Relaxed structures: Pnnm InS(010) on F-43m AlAs(110)

5 cells of InS(010) on 4 of AlAs(110), with [001] along [1-10]; the film is strained by +1.3% and +1.0% in the plane and +0.0% along its normal. The learned potential PET-MAD placed the film on the substrate, for up to three pairs of terminations. DFT then relaxed up to 6 Å on each side of the interface, with the rest of the substrate held and the rest of the film rigid, and the same atoms of each slab alone.

The strained slab of Pnnm InS(010) alone (50 In and 50 S atoms), relaxed in r2SCAN+rVV10:
100
Lattice="4.0073 0 0 0 22.6687 0 0 0 40.32" pbc="T T F"
S 0.605 19.557 7.082
S 0.572 9.892 7.19
S 3.121 0.447 7.317
S 0.883 4.193 7.799
S 2.921 13.517 7.825
In 2.587 10.875 8.146
In 2.62 20.479 8.093
In 1.121 1.58 8.29
In 2.896 5.064 9.127
In 0.921 14.321 9.137
In 1.779 2.062 10.925
In 2.13 7.092 10.922
In 2.109 11.271 10.872
In 1.832 16.256 10.942
In 2.067 20.641 10.872
S 0.12 8.646 11.245
S 3.85 17.802 11.245
S 3.847 3.843 11.313
S 0.098 12.97 11.323
S 0.039 22.29 11.337
S 1.992 1.835 13.359
S 1.992 6.369 13.359
S 1.992 10.902 13.359
S 1.992 15.436 13.359
S 1.992 19.97 13.359
In 3.997 0.268 13.721
In 3.997 4.802 13.721
In 3.997 9.335 13.721
In 3.997 13.869 13.721
In 3.997 18.403 13.721
In 3.989 3.741 16.292
In 3.989 8.275 16.292
In 3.989 12.809 16.292
In 3.989 17.343 16.292
In 3.989 21.877 16.292
S 1.987 2.175 16.65
S 1.987 6.709 16.65
S 1.987 11.243 16.65
S 1.987 15.776 16.65
S 1.987 20.31 16.65
S 3.99 4.438 18.711
S 3.99 8.972 18.711
S 3.99 13.506 18.711
S 3.99 18.04 18.711
S 3.99 22.573 18.711
In 1.985 1.473 19.068
In 1.985 6.007 19.068
In 1.985 10.54 19.068
In 1.985 15.074 19.068
In 1.985 19.608 19.068
In 1.993 2.533 21.64
In 1.993 7.067 21.64
In 1.993 11.601 21.64
In 1.993 16.134 21.64
In 1.993 20.668 21.64
S 3.995 4.098 22.002
S 3.995 8.632 22.002
S 3.995 13.166 22.002
S 3.995 17.7 22.002
S 3.995 22.233 22.002
S 1.992 1.835 24.059
S 1.992 6.369 24.059
S 1.992 10.902 24.059
S 1.992 15.436 24.059
S 1.992 19.97 24.059
In 3.997 0.268 24.42
In 3.997 4.802 24.42
In 3.997 9.335 24.42
In 3.997 13.869 24.42
In 3.997 18.403 24.42
In 3.989 3.741 26.992
In 3.989 8.275 26.992
In 3.989 12.809 26.992
In 3.989 17.343 26.992
In 3.989 21.877 26.992
S 1.987 2.175 27.35
S 1.987 6.709 27.35
S 1.987 11.243 27.35
S 1.987 15.776 27.35
S 1.987 20.31 27.35
S 3.991 4.433 29.433
S 3.991 8.967 29.433
S 3.991 13.5 29.433
S 3.991 18.034 29.433
S 3.991 22.568 29.433
In 1.988 1.472 29.763
In 1.988 6.006 29.763
In 1.988 10.54 29.763
In 1.988 15.074 29.763
In 1.988 19.607 29.763
In 1.974 2.852 32.174
In 1.974 7.386 32.174
In 1.974 11.919 32.174
In 1.974 16.453 32.174
In 1.974 20.987 32.174
S 3.979 3.854 33.172
S 3.979 8.388 33.172
S 3.979 12.922 33.172
S 3.979 17.456 33.172
S 3.979 21.989 33.172
